Relaxed surfaces of Nb2W3Mo4 (P-3m1)

Miller indices refer to the conventional cell with roughly a = 4.5 Å, c = 8.3 Å. A slab's termination, or an adsorbate's site, needn't be the most stable one. Unless it was free, the lattice is the bulk crystal's, which may come from another functional.

A (0001) slab (8 Mo, 4 Nb and 6 W atoms), relaxed in r2SCAN with the first 8 atoms held:
18
Lattice="4.4953 0 0 -2.2477 3.8931 0 0 0 30.4377" pbc="T T F"
Mo 0 0 12.026
W 2.248 1.298 12.892
W 0 2.595 13.872
Mo 0 0 14.738
Nb 2.248 1.298 15.699
Mo 0 2.595 16.607
W 0 0 17.537
Mo 2.248 1.298 18.466
Nb 2.248 1.298 7.557
Mo 0 2.595 8.4
W 0 0 9.18
Mo 2.248 1.298 10.136
Nb 0 2.595 11.054
Nb 0 2.595 19.394
Mo 0 0 20.353
W 2.248 1.298 21.281
W 0 2.595 22.082
Mo 0 0 22.817

A (11-20) slab (20 Mo, 10 Nb and 15 W atoms), relaxed in r2SCAN:
45
Lattice="7.7861 0 0 0 8.3093 0 0 0 23.7707" pbc="T T F"
Nb 2.594 1.835 7.368
Nb 5.192 6.474 7.368
W 0 0 7.525
Mo 5.215 0.943 7.463
Mo 7.778 2.8 7.473
W 5.173 3.659 7.509
W 2.613 4.65 7.509
Mo 0.008 5.509 7.473
Mo 2.571 7.367 7.463
W 3.893 0 9.607
Mo 1.304 0.931 9.629
Nb 6.49 1.841 9.646
Mo 3.895 2.787 9.635
W 1.308 3.658 9.627
W 6.478 4.652 9.627
Mo 3.891 5.522 9.635
Nb 1.296 6.468 9.646
Mo 6.482 7.379 9.629
W 0 0 11.885
Mo 5.194 0.929 11.885
Nb 2.597 1.829 11.885
Mo 0 2.801 11.885
W 5.185 3.668 11.885
W 2.601 4.641 11.885
Mo 0 5.508 11.885
Nb 5.189 6.48 11.885
Mo 2.592 7.38 11.885
Mo 1.304 0.931 14.141
Nb 6.49 1.841 14.124
Mo 3.895 2.787 14.136
W 1.308 3.658 14.143
W 6.478 4.652 14.143
Mo 3.891 5.522 14.136
Nb 1.296 6.468 14.124
Mo 6.482 7.379 14.141
W 3.893 0 14.164
W 0 0 16.245
Mo 5.215 0.943 16.308
Mo 7.778 2.8 16.298
W 5.173 3.659 16.262
W 2.613 4.65 16.262
Mo 0.008 5.509 16.298
Mo 2.571 7.367 16.308
Nb 2.594 1.835 16.402
Nb 5.192 6.474 16.402

A (10-13) slab (20 Mo, 10 Nb and 15 W atoms), relaxed in r2SCAN:
45
Lattice="4.4953 0 0 2.2477 14.3334 0 0 0 23.854" pbc="T T F"
Nb 2.247 4.802 7.407
Nb 2.247 11.171 7.377
W 0 0 7.504
Mo 4.495 3.15 7.464
Mo 4.495 6.421 7.478
Mo 4.495 9.582 7.495
Mo 4.495 12.834 7.521
W 2.247 1.622 7.553
W 2.247 7.995 7.566
W 4.495 4.821 9.63
W 4.495 11.171 9.625
Mo 2.248 0.022 9.661
Nb 4.495 1.641 9.69
Mo 2.247 3.227 9.656
Mo 2.247 6.411 9.673
Nb 4.495 8.001 9.673
Mo 2.247 9.617 9.695
W 2.247 12.795 9.687
Mo 4.495 0.045 11.931
W 2.248 1.645 11.927
Mo 4.495 3.245 11.923
Nb 2.248 4.828 11.906
W 2.248 7.997 11.909
W 4.495 9.626 11.945
Mo 2.247 11.178 11.901
Nb 4.495 12.795 11.948
Mo 4.496 6.445 11.953
Mo 2.248 0.062 14.198
Nb 4.495 1.649 14.164
Mo 2.248 3.268 14.193
W 4.496 4.828 14.167
W 2.248 6.452 14.229
Mo 4.495 8.006 14.159
Nb 2.248 9.622 14.181
Mo 4.496 11.212 14.181
W 2.248 12.802 14.224
W 2.248 1.668 16.301
Mo 2.248 4.789 16.333
W 4.496 9.628 16.288
Mo 4.496 0.14 16.39
W 4.495 3.289 16.35
Mo 2.248 8.041 16.359
Mo 2.248 11.203 16.376
Nb 4.496 12.821 16.447
Nb 4.496 6.452 16.477

A (10-10) slab (12 Mo, 6 Nb and 9 W atoms), relaxed in r2SCAN:
27
Lattice="4.4953 0 0 0 8.3093 0 0 0 25.1615" pbc="T T F"
Mo 0 0.954 7.549
Nb 0 6.559 7.469
W 0 3.725 7.612
W 2.248 0.008 8.697
Mo 2.248 2.812 8.679
Mo 2.248 5.542 8.669
Nb 0 1.801 9.974
W 0 4.63 9.967
Mo 0 7.347 9.973
Mo 2.248 0.916 11.276
W 2.248 3.653 11.271
Nb 2.248 6.457 11.284
W 0 0 12.581
Mo 0 2.798 12.569
Mo 0 5.511 12.592
Nb 2.248 1.853 13.878
W 2.248 4.657 13.891
Mo 2.248 7.394 13.886
Mo 0 0.962 15.189
W 0 3.68 15.195
Nb 0 6.508 15.187
Mo 2.248 2.767 16.492
Mo 2.248 5.498 16.483
W 2.248 8.301 16.465
W 0 4.585 17.55
Mo 0 7.355 17.612
Nb 0 1.75 17.692

A (10-11) slab (12 Mo, 6 Nb and 9 W atoms), relaxed in r2SCAN:
27
Lattice="4.4953 0 0 2.2477 9.176 0 0 0 24.9719" pbc="T T F"
Nb 2.248 1.107 7.6
Mo 4.495 4.977 8.013
Mo 2.248 8.907 8.3
W 2.248 3.658 8.703
W 4.495 7.506 9.01
W 4.495 2.198 9.301
Mo 2.248 6.134 9.681
Mo 2.248 0.878 10.143
Nb 4.495 4.764 10.523
Nb 2.248 8.643 10.892
Mo 2.248 3.346 11.292
Mo 4.495 7.267 11.695
W 4.495 1.999 12.087
W 2.248 5.873 12.486
W 2.248 0.57 12.885
Mo 4.495 4.479 13.277
Mo 2.248 8.399 13.68
Nb 2.248 3.103 14.08
Nb 4.495 6.982 14.448
Mo 4.495 1.691 14.829
Mo 2.248 5.611 15.291
W 2.248 0.371 15.671
W 4.495 4.239 15.962
W 2.248 8.087 16.269
Mo 2.248 2.838 16.671
Mo 4.495 6.769 16.959
Nb 4.495 1.462 17.372

A (10-12) slab (16 Mo, 8 Nb and 12 W atoms), relaxed in r2SCAN with the first 14 atoms held:
36
Lattice="4.4953 0 0 0 11.3872 0 0 0 25.8532" pbc="T T F"
W 0 6.063 10.868
Mo 2.248 4.498 11.18
Nb 0 2.948 11.506
Mo 2.248 1.359 11.796
W 0 11.227 12.15
W 2.248 9.625 12.427
Mo 0 8.105 12.782
Nb 2.248 6.517 13.072
Mo 0 4.967 13.398
W 2.248 3.401 13.709
Mo 0 1.836 14.02
Nb 2.248 0.286 14.346
Mo 0 10.085 14.636
W 2.248 8.565 14.991
Nb 2.248 0.402 7.578
Mo 0 10.261 7.843
W 2.248 8.733 8.199
Mo 0 7.187 8.423
Nb 2.248 5.581 8.687
Mo 0 4 9.042
W 2.248 2.499 9.365
W 0 0.897 9.534
Mo 2.248 10.77 9.949
Nb 0 9.185 10.241
Mo 2.248 7.617 10.565
W 0 6.981 15.274
Mo 2.248 5.435 15.61
Nb 0 3.851 15.893
Mo 2.248 2.273 16.282
W 0 0.75 16.5
Mo 2.248 10.567 16.788
Nb 0 9.044 17.187
Mo 2.248 7.366 17.402
W 0 5.906 17.692
W 2.248 4.333 17.938
Mo 0 2.892 18.236

A (21-33) slab (32 Mo, 16 Nb and 24 W atoms), relaxed in r2SCAN:
72
Lattice="9.4473 0 0 -1.0695 11.8453 0 0 0 23.903" pbc="T T F"
Nb 8.918 5.817 7.513
Nb 4.593 7.136 7.517
W 7.297 0.603 7.646
W 2.964 1.899 7.634
Mo 8.121 3.263 7.57
Mo 3.771 4.553 7.584
Mo 0.375 8.521 7.589
Mo 5.423 9.838 7.557
W 1.046 11.165 7.598
Nb 7.849 10.074 8.642
Mo 0.308 0.869 8.709
Mo 5.427 2.182 8.693
W 1.083 3.488 8.705
W 6.237 4.816 8.712
W 1.954 6.125 8.732
Mo 7.059 7.422 8.701
Mo 2.688 8.753 8.693
Nb 3.554 11.395 8.656
Mo 2.73 1.123 10.003
Nb 7.865 2.455 10.001
Nb 3.566 3.762 10.012
Mo 8.715 5.077 10.01
Mo 4.36 6.4 9.992
W 0.019 7.702 9.972
W 5.18 9.02 9.966
W 0.878 10.347 10.012
Mo 5.998 11.646 10.001
W 0.023 0.004 11.273
W 5.171 1.322 11.282
W 0.881 2.643 11.298
Mo 5.993 3.959 11.29
Mo 1.636 5.281 11.279
Nb 6.789 6.599 11.27
Nb 2.484 7.918 11.29
Mo 7.633 9.227 11.283
Mo 3.288 10.536 11.276
Nb 2.48 0.209 12.633
Mo 7.633 1.527 12.624
Mo 3.277 2.849 12.613
W 8.388 4.165 12.605
W 4.098 5.486 12.621
W -0.202 6.803 12.63
Mo 4.912 8.117 12.627
Mo 0.566 9.427 12.62
Nb 5.715 10.735 12.613
Mo 4.909 0.408 13.91
Mo 0.554 1.731 13.893
Nb 5.703 3.046 13.891
Nb 1.405 4.353 13.902
Mo 6.539 5.685 13.9
Mo 2.202 7.007 13.902
W 7.322 8.306 13.891
W 3.019 9.634 13.937
W 8.18 10.951 13.931
W 7.315 0.683 15.171
W 3.032 1.992 15.191
W 8.186 3.32 15.198
Mo 3.842 4.626 15.21
Mo -0.486 5.938 15.194
Nb 4.645 7.258 15.247
Mo 5.512 9.9 15.21
Mo 1.14 11.232 15.202
Nb 0.351 8.579 15.261
Mo 5.498 2.255 16.319
Mo 1.148 3.545 16.333
W 6.305 4.909 16.269
W 1.972 6.204 16.257
W 7.153 7.489 16.305
Mo 2.777 8.815 16.346
Mo 7.825 10.132 16.313
Nb 0.351 0.991 16.39
Nb 3.606 11.517 16.386

A (01-16) slab (32 Mo, 16 Nb and 24 W atoms), relaxed in r2SCAN:
72
Lattice="4.4953 0 0 0 24.7923 0 0 0 23.9673" pbc="T T F"
Nb 2.248 19.173 7.531
W 2.248 2.732 7.61
Mo 2.248 5.398 7.636
Nb 2.248 8.199 7.551
Mo 2.248 10.956 7.573
Mo 2.248 16.493 7.588
Mo 2.248 22.004 7.568
W 2.248 24.779 7.644
W 2.248 13.709 7.687
Mo 0 0.931 8.696
W 0 3.665 8.748
W 0 6.415 8.726
Nb 0 11.904 8.679
Mo 0 14.673 8.726
W 0 17.433 8.742
Mo 0 20.162 8.708
Nb 0 22.937 8.668
Mo 0 9.143 8.775
Mo 2.248 4.64 10.031
W 2.248 10.126 9.996
Nb 2.248 15.65 10.028
Mo 2.248 18.395 10.027
W 2.248 21.143 9.98
Mo 2.248 23.901 10.006
Nb 2.248 1.88 10.052
W 2.248 7.36 10.055
Mo 2.248 12.867 10.05
W 0 0.006 11.29
Mo 0 2.769 11.323
Nb 0 5.514 11.346
Mo 0 8.275 11.297
W 0 11.013 11.34
W 0 13.785 11.29
Mo 0 16.528 11.339
Nb 0 19.292 11.302
Mo 0 22.035 11.292
Mo 2.248 0.899 12.644
Mo 2.248 11.932 12.629
W 2.248 17.447 12.627
Nb 2.248 22.947 12.622
W 2.248 3.662 12.677
Mo 2.248 6.426 12.675
Nb 2.248 9.169 12.665
W 2.248 14.675 12.677
Mo 2.248 20.185 12.67
Nb 0 1.788 13.915
Mo 0 10.065 13.94
Nb 0 12.81 13.94
Mo 0 15.593 13.917
W 0 21.1 13.912
Mo 0 23.82 13.937
Mo 0 4.559 13.961
W 0 7.317 13.988
W 0 18.334 13.972
W 2.248 0.003 15.219
W 2.248 11.027 15.225
Mo 2.248 13.787 15.241
Mo 2.248 19.318 15.192
W 2.248 22.046 15.241
Mo 2.248 2.737 15.271
Nb 2.248 5.523 15.299
Mo 2.248 8.299 15.26
Nb 2.248 16.556 15.288
W 0 3.681 16.323
W 0 14.751 16.28
Mo 0 23.062 16.331
W 0 0.936 16.357
Mo 0 6.456 16.399
Nb 0 9.287 16.437
Mo 0 11.968 16.379
Mo 0 17.505 16.394
Nb 0 20.262 16.416

A (11-21) slab (40 Mo, 20 Nb and 30 W atoms), relaxed in r2SCAN:
90
Lattice="9.4473 0 0 3.0303 14.1886 0 0 0 25.6284" pbc="T T F"
W 0.156 0.131 7.645
Mo 9.274 2.7 7.824
Mo 6.031 9.956 7.828
Nb 8.986 5.432 7.997
Nb 5.727 12.521 7.954
Mo 2.473 1.097 8.234
Mo 8.783 8.244 8.28
W 2.135 3.789 8.483
W 8.338 10.914 8.47
W 1.957 6.529 8.725
W 8.19 13.636 8.718
Mo 4.886 2.156 8.899
Mo 11.082 9.226 8.869
Nb 4.645 4.906 9.023
Nb 10.868 12.007 8.982
Mo 7.563 0.568 9.293
Mo 4.301 7.632 9.322
W 7.293 3.283 9.554
W 4.103 10.4 9.565
Mo 7.048 5.993 9.781
Mo 3.842 13.142 9.794
Nb 6.76 8.753 9.997
Nb 0.548 1.697 10.098
Mo 9.761 4.431 10.311
Mo 6.551 11.528 10.334
W 3.238 0.033 10.54
W 9.467 7.136 10.518
W 3.034 2.806 10.79
W 9.256 9.904 10.772
Mo 2.718 5.502 11.003
Mo 8.963 12.609 11
Nb 2.483 8.258 11.239
Nb 5.705 1.17 11.251
Mo 5.411 3.895 11.474
Mo 11.657 10.992 11.453
W 5.159 6.611 11.684
W 11.402 13.708 11.721
Mo 8.114 2.259 11.989
Mo 4.913 9.349 11.957
Nb 7.837 4.983 12.195
Nb 4.632 12.07 12.23
Mo 7.618 7.726 12.445
Mo 1.388 0.628 12.474
W 1.088 3.343 12.704
W 7.318 10.429 12.666
W 10.32 6.089 12.925
W 7.121 13.191 12.962
Mo 3.79 1.706 13.183
Mo 10.02 8.804 13.155
Nb 3.572 4.449 13.434
Nb 9.806 11.551 13.399
Mo 3.294 7.173 13.64
Mo 6.495 0.083 13.671
W 6.25 2.821 13.944
W 3.037 9.913 13.908
Mo 5.997 5.538 14.155
Mo 2.781 12.629 14.176
Nb 8.925 1.174 14.389
Nb 5.703 8.262 14.378
Mo 8.69 3.931 14.625
Mo 5.476 11.012 14.628
W 8.374 6.626 14.838
W 5.182 13.717 14.856
W 1.941 2.296 15.111
W 8.171 9.399 15.088
Mo 1.647 5.001 15.318
Mo 7.887 12.093 15.294
Nb 10.86 7.735 15.53
Nb 4.648 0.679 15.632
Mo 4.36 3.439 15.848
Mo 10.596 10.479 15.834
W 4.115 6.149 16.074
W 10.335 13.221 16.064
Mo 7.107 1.801 16.306
Mo 3.845 8.865 16.335
Nb 6.763 4.526 16.605
Nb 3.57 11.613 16.646
Mo 6.522 7.276 16.729
Mo 0.326 0.207 16.759
W 9.451 2.903 16.903
W 6.248 9.985 16.911
W 9.273 5.643 17.146
W 6.1 12.707 17.158
Mo 2.625 1.188 17.349
Mo 8.935 8.335 17.395
Nb 2.422 4.001 17.632
Nb 8.712 11.1 17.675
Mo 2.134 6.733 17.804
Mo 8.407 13.665 17.8
W 11.253 9.301 17.983

A (20-21) slab (24 Mo, 12 Nb and 18 W atoms), relaxed in r2SCAN with the first 21 atoms held:
54
Lattice="4.4953 0 0 2.2477 17.0684 0 0 0 27.0023" pbc="T T F"
W 2.248 7.202 11.393
Nb 4.495 13.799 11.606
W 4.495 3.338 11.821
Mo 2.248 9.927 12.031
Mo 4.495 16.493 12.237
Mo 4.495 6.001 12.445
Mo 2.248 12.568 12.65
W 2.248 2.088 12.861
Nb 4.495 8.695 13.076
W 2.248 15.293 13.288
Nb 2.248 4.821 13.501
W 4.495 11.428 13.716
Mo 4.495 0.949 13.927
Mo 2.248 7.515 14.132
Mo 4.495 14.092 14.34
Mo 4.495 3.59 14.545
W 2.248 10.178 14.756
Nb 4.495 16.786 14.971
W 4.495 6.314 15.184
Nb 2.248 12.911 15.396
W 2.248 2.45 15.611
Nb 2.248 1.543 7.636
W 2.248 4.231 8.27
Mo 4.496 0.365 8.588
Mo 2.248 6.887 8.828
W 4.495 3.008 9.119
Mo 4.496 13.463 9.105
Nb 2.248 9.642 9.397
W 4.495 16.178 9.558
Nb 4.496 5.755 9.689
W 2.248 12.34 10.05
Mo 2.248 1.82 10.16
Mo 4.496 8.427 10.371
Mo 2.248 14.98 10.482
Mo 2.248 4.484 10.762
W 4.495 11.055 10.918
Nb 4.495 0.606 11.177
Mo 4.495 9.033 15.811
Mo 2.248 15.623 16.098
Mo 2.248 5.107 16.24
Mo 4.495 11.685 16.439
W 4.495 1.187 16.629
Nb 2.248 7.817 16.847
W 4.495 14.384 17.024
Nb 4.495 3.868 17.327
W 2.248 10.569 17.525
Mo 2.247 0.049 17.554
Mo 4.495 6.577 17.9
Mo 2.248 13.187 17.999
Mo 2.248 2.643 18.171
W 4.495 9.243 18.408
W 2.247 5.439 18.715
Nb 4.495 11.98 18.972
Mo 2.247 8.135 19.34

A (11-22) slab (48 Mo, 24 Nb and 36 W atoms), relaxed in r2SCAN:
108
Lattice="9.4473 0 0 0 15.5723 0 0 0 26.6414" pbc="T T F"
W 0.063 0.007 7.67
W 5.125 1.269 7.87
W 5.137 9.092 7.881
Mo 0.809 2.516 8.007
Mo 0.829 10.453 8.008
Mo 5.922 3.788 8.217
Mo 5.902 11.587 8.196
Nb 1.617 5.113 8.347
Nb 1.605 12.915 8.303
Nb 6.765 6.451 8.543
Nb 6.749 14.259 8.491
Mo 2.424 -0.001 8.766
Mo 2.498 7.717 8.841
Mo 7.551 1.274 8.928
Mo 7.465 9.054 8.953
W 3.219 2.574 9.156
W 3.2 10.387 9.157
W 8.366 3.879 9.362
W 8.375 11.669 9.354
W 4.106 5.159 9.596
W 4.097 12.959 9.574
Mo 9.194 6.444 9.777
Mo 9.206 14.272 9.789
Mo 4.845 0.012 9.993
Mo 4.836 7.784 10.006
Nb 0.532 9.095 10.166
Nb 0.553 1.336 10.275
Nb 5.714 2.623 10.488
Nb 5.695 10.411 10.489
Mo 1.409 3.926 10.697
Mo 1.4 11.702 10.704
Mo 6.492 5.225 10.898
Mo 6.498 13.006 10.887
W 2.146 6.501 11.099
W 2.159 14.281 11.104
W 7.303 0.003 11.347
W 7.312 7.787 11.333
W 3.025 1.311 11.601
W 3 9.093 11.589
Mo 8.13 2.61 11.806
Mo 8.139 10.384 11.782
Mo 3.775 3.907 12.003
Mo 3.77 11.686 11.992
Nb 8.927 5.197 12.206
Nb 8.917 12.973 12.219
Nb 4.63 14.275 12.45
Nb 4.627 6.491 12.463
Mo 0.327 -0.001 12.676
Mo 0.323 7.788 12.667
Mo 5.422 1.299 12.879
Mo 5.421 9.079 12.874
W 1.083 2.599 13.102
W 1.08 10.373 13.075
W 6.248 3.895 13.329
W 6.23 11.677 13.313
W 1.947 12.973 13.539
W 1.951 5.2 13.566
Mo 7.057 6.493 13.767
Mo 7.055 14.273 13.763
Mo 2.703 0.001 13.965
Mo 2.707 7.784 13.974
Nb 7.848 1.297 14.192
Nb 7.851 9.082 14.179
Nb 3.56 2.599 14.422
Nb 3.551 10.376 14.435
Mo 8.708 3.886 14.65
Mo 8.703 11.665 14.639
Mo 4.347 12.962 14.836
Mo 4.339 5.188 14.86
W 0.005 14.261 15.04
W 0.03 6.479 15.053
W 5.165 7.785 15.309
W 5.175 15.57 15.295
W 0.872 1.291 15.537
W 0.884 9.071 15.543
Mo 5.985 10.347 15.744
Mo 5.979 2.567 15.755
Mo 1.631 3.871 15.937
Mo 1.622 11.647 15.945
Nb 6.782 5.161 16.152
Nb 6.764 12.95 16.154
Nb 2.477 14.236 16.366
Nb 2.498 6.477 16.475
Mo 7.642 7.788 16.636
Mo 7.633 15.561 16.648
Mo 3.271 1.3 16.852
Mo 3.283 9.128 16.864
W 8.372 10.414 17.045
W 8.38 2.613 17.067
W 4.103 3.903 17.287
W 4.112 11.693 17.279
W 9.278 5.186 17.485
W 9.259 12.998 17.486
Mo 5.012 6.518 17.689
Mo 4.927 14.298 17.714
Mo 0.532 7.856 17.801
Mo 0.607 0.001 17.875
Nb 5.713 9.121 18.099
Nb 5.729 1.314 18.15
Nb 1.425 2.658 18.339
Nb 1.413 10.459 18.294
Mo 6.576 3.985 18.446
Mo 6.556 11.784 18.425
Mo 2.201 5.119 18.633
Mo 2.221 13.056 18.634
W 7.341 6.481 18.761
W 7.352 14.303 18.771
W 2.967 15.565 18.971

A (01-13) slab (20 Mo, 10 Nb and 15 W atoms), relaxed in r2SCAN with the first 15 atoms held:
45
Lattice="4.4953 0 0 -2.2477 14.3334 0 0 0 25.3426" pbc="T T F"
Mo 2.248 4.794 11.135
W 0 0 11.159
Mo 0 9.539 11.182
Mo 0 2.654 11.906
W 2.248 7.411 11.934
Nb 0 12.211 11.904
W 2.248 10.094 12.64
Mo 2.248 0.519 12.668
Nb 0 5.295 12.671
W 2.248 3.172 13.416
Mo 0 7.967 13.392
Mo 2.248 12.711 13.439
Nb 0 1.05 14.161
Mo 2.248 5.826 14.163
W 0 10.584 14.191
Nb -0.001 5.855 7.535
W 2.247 1.152 7.615
Mo 2.247 10.704 7.574
Mo 0 8.381 8.243
Nb 2.247 13.156 8.161
W 2.248 3.659 8.259
Mo 0 1.595 8.85
Mo 2.247 6.307 8.932
W 0 11.145 8.916
W 0 4.226 9.633
Nb 2.248 9.033 9.595
Mo 0 13.819 9.6
Nb 2.248 2.128 10.449
W 0 6.932 10.388
Mo 2.248 11.696 10.443
Mo 0 3.685 14.907
Nb 2.248 8.449 14.898
W 0 13.242 14.885
Mo 2.248 1.56 15.727
W 0 6.344 15.727
Mo 2.248 11.14 15.695
Mo 0 9.04 16.43
W 2.248 13.79 16.448
Nb 2.248 4.25 16.475
W 0 2.214 17.036
Mo 2.247 6.999 17.095
Nb 0.001 11.735 17.183
Mo 2.249 0.018 17.708
W 2.248 9.493 17.674
Mo 0 4.71 17.772

A (01-12) slab (16 Mo, 8 Nb and 12 W atoms), relaxed in r2SCAN:
36
Lattice="4.4953 0 0 0 11.3872 0 0 0 25.8191" pbc="T T F"
Mo 2.248 6.325 7.555
Mo 0 3.75 7.873
W 2.248 2.097 8.145
Nb 0 10.964 8.417
W 2.248 8.574 8.788
Nb 0 6.511 8.868
W 2.248 4.345 9.282
Mo 0 2.01 9.599
Mo 2.248 11.166 9.864
Mo 0 8.928 10.176
Mo 2.248 6.71 10.598
W 0 4.451 10.895
Nb 2.248 2.23 11.187
W 0 11.378 11.506
Nb 2.248 9.168 11.799
W 0 6.947 12.085
Mo 2.248 4.704 12.439
Mo 0 2.449 12.756
Mo 2.248 0.213 13.063
Mo 0 9.345 13.38
W 2.248 7.102 13.735
Nb 0 4.881 14.02
W 2.248 2.671 14.313
Nb 0 0.432 14.632
W 2.248 9.598 14.924
Mo 0 7.339 15.221
Mo 2.248 5.121 15.643
Mo 0 2.883 15.955
Mo 2.248 0.652 16.22
W 0 9.704 16.537
W 0 5.475 17.031
Nb 2.248 7.538 16.952
Nb 2.248 3.085 17.402
W 0 0.565 17.674
Mo 2.248 10.299 17.946
Mo 0 7.724 18.264
